Relaxed crystal structures

BN (P63mc), relaxed in r2SCAN+D4:
{"group": "P6_3mc", "cell": {"a": 2.539, "c": 4.2}, "sites": [["B", "2b", "1/3", "2/3", 0], ["N", "2b", "1/3", "2/3", 0.3746]]}

BN (Amm2), relaxed in r2SCAN+D4:
{"group": "Amm2", "cell": {"a": 2.499, "b": 6.049, "c": 6.287}, "sites": [["B", "2a", 0, 0, 0], ["N", "2b", 0.5, 0, 0.1484], ["B", "4e", 0.5, 0.2015, 0.2932], ["N", "4d", 0, 0.29, 0.3616]]}

BN (Cmme), relaxed in r2SCAN+D4:
{"group": "Cmme", "cell": {"a": 7.626, "b": 6.445, "c": 4.518}, "sites": [["B", "4g", 0, 0.25, 0.3582], ["N", "4g", 0, 0.25, 0.6792], ["N", "8n", 0.1562, 0.25, 0.1834], ["B", "8n", 0.1552, 0.25, 0.8577]]}

BN (Immm), relaxed in r2SCAN+D4:
{"group": "Immm", "cell": {"a": 10.623, "b": 6.194, "c": 2.524}, "sites": [["B", "4e", 0.1062, 0, 0], ["N", "4g", 0, 0.1892, 0], ["N", "4e", 0.3869, 0, 0], ["B", "4h", 0, 0.3227, 0.5], ["N", "4f", 0.3182, 0.5, 0], ["B", "4f", 0.1882, 0.5, 0]]}

BN (P42/mnm), relaxed in r2SCAN+D4:
{"group": "P4_2/mnm", "cell": {"a": 4.399, "c": 2.535}, "sites": [["B", "4f", 0.1748, 0.1748, 0], ["N", "4g", 0.1875, 0.8125, 0]]}

BN9 (R3), relaxed in r2SCAN+D4:
{"group": "R3", "cell": {"a": 7.785, "c": 9.375}, "sites": [["B", "3a", 0, 0, 0], ["N", "9b", 0.1121, 0.899, 0.0013], ["N", "9b", 0.2938, 0.9905, 0.0031], ["N", "9b", 0.46, 0.0569, 0.0049]]}

BN (Imm2), relaxed in r2SCAN+D4:
{"group": "Imm2", "cell": {"a": 2.498, "b": 9.573, "c": 8.808}, "sites": [["B", "2a", 0, 0, 0], ["N", "2b", 0, 0.5, 0.6084], ["B", "4d", 0, 0.6271, 0.7098], ["N", "4d", 0, 0.184, 0.2591], ["B", "4d", 0, 0.3082, 0.3579], ["N", "4d", 0, 0.8665, 0.9052]]}

BN (Immm), relaxed in r2SCAN+rVV10:
{"group": "Immm", "cell": {"a": 10.633, "b": 6.189, "c": 2.526}, "sites": [["B", "4e", 0.1061, 0, 0], ["N", "4g", 0, 0.1894, 0], ["N", "4e", 0.3868, 0, 0], ["B", "4h", 0, 0.3231, 0.5], ["N", "4f", 0.3183, 0.5, 0], ["B", "4f", 0.1882, 0.5, 0]]}
